Relaxed structures from a DFT study of the etch step (*Si)SiF3 + *Si-F → *Si-*Si + SiF4(g) (SiF4 leaving, with a neighbour's F; once the site has reacted with 2 F2) on Si(110), with one F on each top Si atom

They can include metastable forms, forms that only their symmetry keeps from distorting, and reference structures, such as a clean host or a free molecule. Many lattices were held, and may come from another functional. Learned potentials proposed many of the starting structures, and made any amorphous part.

A slab (16 F, 12 H and 60 Si atoms), relaxed in r2SCAN+rVV10 with the first 24 atoms held:
88
Lattice="11.531 0 0 0 10.8715 0 0 0 25" pbc="T T F"
H 0 0.874 6
H 3.844 0.874 6
H 7.687 0.874 6
H 1.922 3.203 6
H 5.766 3.203 6
H 9.609 3.203 6
H 0 6.309 6
H 3.844 6.309 6
H 7.687 6.309 6
H 1.922 8.639 6
H 5.766 8.639 6
H 9.609 8.639 6
Si 0 0 7.214
Si 3.844 0 7.214
Si 7.687 0 7.214
Si 1.922 4.077 7.214
Si 5.766 4.077 7.214
Si 9.609 4.077 7.214
Si 0 5.436 7.214
Si 3.844 5.436 7.214
Si 7.687 5.436 7.214
Si 1.922 9.513 7.214
Si 5.766 9.513 7.214
Si 9.609 9.513 7.214
Si 3.859 1.36 9.132
Si 7.674 1.368 9.132
Si 11.521 1.383 9.106
Si 1.935 2.71 9.124
Si 9.594 2.72 9.117
Si 0.002 6.792 9.111
Si 3.856 6.79 9.128
Si 7.678 6.779 9.14
Si 1.924 8.142 9.108
Si 9.603 8.144 9.116
Si 5.774 8.157 9.13
Si 5.76 2.741 9.171
Si 11.519 0.031 11.01
Si 9.609 4.071 11.035
Si 0.017 5.389 10.99
Si 5.79 9.53 11.04
Si 9.601 9.535 11.003
Si 1.905 9.575 10.957
Si 3.85 10.864 11.045
Si 7.698 0.034 11.068
Si 1.947 4.056 11.05
Si 3.85 5.437 11.053
Si 7.671 5.4 11.059
Si 5.749 4.041 11.168
Si 0.007 6.813 12.827
Si 3.772 6.949 12.848
Si 1.849 8.245 12.845
Si 0.019 1.375 12.938
Si 9.602 8.11 12.857
Si 3.84 1.26 13.018
Si 7.7 1.351 13.032
Si 1.97 2.71 12.985
Si 9.636 2.73 12.959
Si 7.658 6.769 12.961
Si 5.774 8.196 12.971
Si 5.724 2.648 13.116
Si 9.963 4.123 14.832
Si 0.21 5.553 14.757
Si 3.646 5.788 14.844
Si 9.679 9.408 14.774
Si 1.866 9.487 14.829
Si 11.522 10.856 14.825
Si 2.019 4.132 14.877
F 5.197 5.26 14.908
Si 8.098 5.481 14.898
Si 5.834 9.502 14.943
Si 7.821 10.781 14.921
Si 3.828 10.714 14.954
F 7.277 4.025 15.118
Si 5.541 3.132 15.485
F 3.94 2.915 15.595
F 6.087 1.689 15.904
F 9.699 8.423 16.047
F 11.481 0.889 16.146
F 0.122 6.444 16.089
F 3.552 6.708 16.127
F 1.723 8.566 16.131
F 9.902 3.224 16.155
F 1.633 3.369 16.231
F 7.721 6.288 16.199
F 5.863 8.472 16.175
F 8.238 0.652 16.283
F 3.66 0.553 16.382
F 5.707 3.905 16.864

A slab (16 F, 12 H and 60 Si atoms), relaxed in r2SCAN+rVV10 with the first 24 atoms held:
88
Lattice="11.531 0 0 0 10.8715 0 0 0 25" pbc="T T F"
H 0 0.874 6
H 3.844 0.874 6
H 7.687 0.874 6
H 1.922 3.203 6
H 5.766 3.203 6
H 9.609 3.203 6
H 0 6.309 6
H 3.844 6.309 6
H 7.687 6.309 6
H 1.922 8.639 6
H 5.766 8.639 6
H 9.609 8.639 6
Si 0 0 7.214
Si 3.844 0 7.214
Si 7.687 0 7.214
Si 1.922 4.077 7.214
Si 5.766 4.077 7.214
Si 9.609 4.077 7.214
Si 0 5.436 7.214
Si 3.844 5.436 7.214
Si 7.687 5.436 7.214
Si 1.922 9.513 7.214
Si 5.766 9.513 7.214
Si 9.609 9.513 7.214
Si 0.008 1.343 9.132
Si 3.855 1.349 9.132
Si 7.693 1.349 9.145
Si 1.929 2.702 9.116
Si 5.778 2.704 9.113
Si 9.614 2.708 9.131
Si 3.838 6.827 9.086
Si 7.683 6.788 9.136
Si 11.512 6.808 9.126
Si 1.91 8.156 9.117
Si 5.778 8.166 9.134
Si 9.582 8.175 9.146
Si 3.849 5.443 10.949
Si 1.927 4.071 11.016
Si 5.743 4.076 11.004
Si 9.61 4.072 11.046
Si 0.002 5.417 11.019
Si 0.009 10.825 11.038
Si 7.684 5.424 11.058
Si 1.953 9.477 11.056
Si 5.795 9.52 11.066
Si 9.578 9.546 11.077
Si 3.86 10.851 11.051
Si 7.655 0.1 11.151
Si 11.468 1.308 12.939
Si 1.849 2.655 12.9
Si 3.968 6.673 12.93
Si 0.062 6.759 12.938
Si 2.014 8.047 12.939
Si 3.799 1.35 12.957
Si 9.602 2.749 12.991
Si 7.743 6.783 12.989
Si 5.814 8.141 12.979
Si 9.663 8.151 12.974
Si 7.539 1.565 13.094
Si 5.515 2.963 13.052
Si 4.339 4.784 14.357
Si 2.18 3.979 14.797
Si 1.938 9.429 14.823
Si 7.668 0.048 14.91
Si 9.971 4.089 14.904
Si 0.338 5.423 14.862
Si 8.097 5.479 14.931
Si 5.766 9.525 14.897
Si 9.6 9.551 14.876
Si 0.035 10.816 14.86
Si 3.806 10.817 14.87
F 7.07 4.248 15.052
F 4.951 5.331 15.74
F 5.462 2.526 16.127
F 2.153 3.087 16.131
F 0.132 0.89 16.154
F 9.854 3.118 16.177
F 0.292 6.376 16.153
F 7.866 6.385 16.208
F 1.99 8.527 16.152
F 5.759 8.568 16.187
F 9.56 8.624 16.19
F 3.66 0.724 16.272
F 7.721 0.886 16.288
Si 5.642 2.778 17.67
F 6.937 3.619 17.889
F 4.4 3.566 18.188
F 5.751 1.414 18.412

A slab (12 F, 12 H and 59 Si atoms), relaxed in r2SCAN+rVV10 with the first 24 atoms held:
83
Lattice="11.531 0 0 0 10.8715 0 0 0 25" pbc="T T F"
H 0 0.874 6
H 3.844 0.874 6
H 7.687 0.874 6
H 1.922 3.203 6
H 5.766 3.203 6
H 9.609 3.203 6
H 0 6.309 6
H 3.844 6.309 6
H 7.687 6.309 6
H 1.922 8.639 6
H 5.766 8.639 6
H 9.609 8.639 6
Si 0 0 7.214
Si 3.844 0 7.214
Si 7.687 0 7.214
Si 1.922 4.077 7.214
Si 5.766 4.077 7.214
Si 9.609 4.077 7.214
Si 0 5.436 7.214
Si 3.844 5.436 7.214
Si 7.687 5.436 7.214
Si 1.922 9.513 7.214
Si 5.766 9.513 7.214
Si 9.609 9.513 7.214
Si 0.004 1.338 9.137
Si 3.855 1.353 9.12
Si 7.694 1.351 9.145
Si 1.923 2.701 9.115
Si 5.778 2.706 9.115
Si 9.617 2.71 9.134
Si 3.838 6.828 9.084
Si 7.686 6.786 9.138
Si 11.513 6.811 9.126
Si 1.911 8.158 9.122
Si 5.78 8.162 9.13
Si 9.582 8.175 9.147
Si 3.844 5.444 10.946
Si 1.923 4.076 11.012
Si 5.744 4.08 11.008
Si 9.619 4.077 11.05
Si 0.008 5.435 11.028
Si 0.003 10.82 11.046
Si 3.866 10.845 11.021
Si 7.654 0.095 11.146
Si 7.689 5.419 11.06
Si 1.954 9.481 11.062
Si 5.798 9.51 11.062
Si 9.571 9.535 11.087
Si 11.472 1.308 12.946
Si 3.808 1.359 12.901
Si 1.853 2.657 12.891
Si 3.95 6.672 12.927
Si 0.07 6.79 12.947
Si 9.604 2.749 12.992
Si 7.73 6.742 13.015
Si 2.026 8.09 12.977
Si 5.814 8.115 12.967
Si 9.646 8.138 12.991
Si 7.546 1.557 13.087
Si 5.522 2.965 13.058
Si 4.322 4.791 14.368
Si 3.878 0.01 14.829
Si 2.16 3.978 14.795
Si 7.672 0.039 14.904
Si 9.963 4.087 14.91
Si 0.326 5.436 14.854
Si 1.986 9.5 14.87
Si 5.778 9.509 14.864
Si 9.611 9.55 14.887
Si 0.043 10.829 14.88
Si 8.053 5.423 14.974
F 7.05 4.181 15.179
F 4.943 5.368 15.729
F 3.952 0.978 16.112
F 2.094 3.088 16.128
F 0.302 6.388 16.147
F 0.11 0.903 16.176
F 9.899 3.11 16.182
F 7.855 6.368 16.228
F 2.045 8.586 16.19
F 5.734 8.572 16.168
F 9.569 8.622 16.198
F 7.662 0.888 16.269
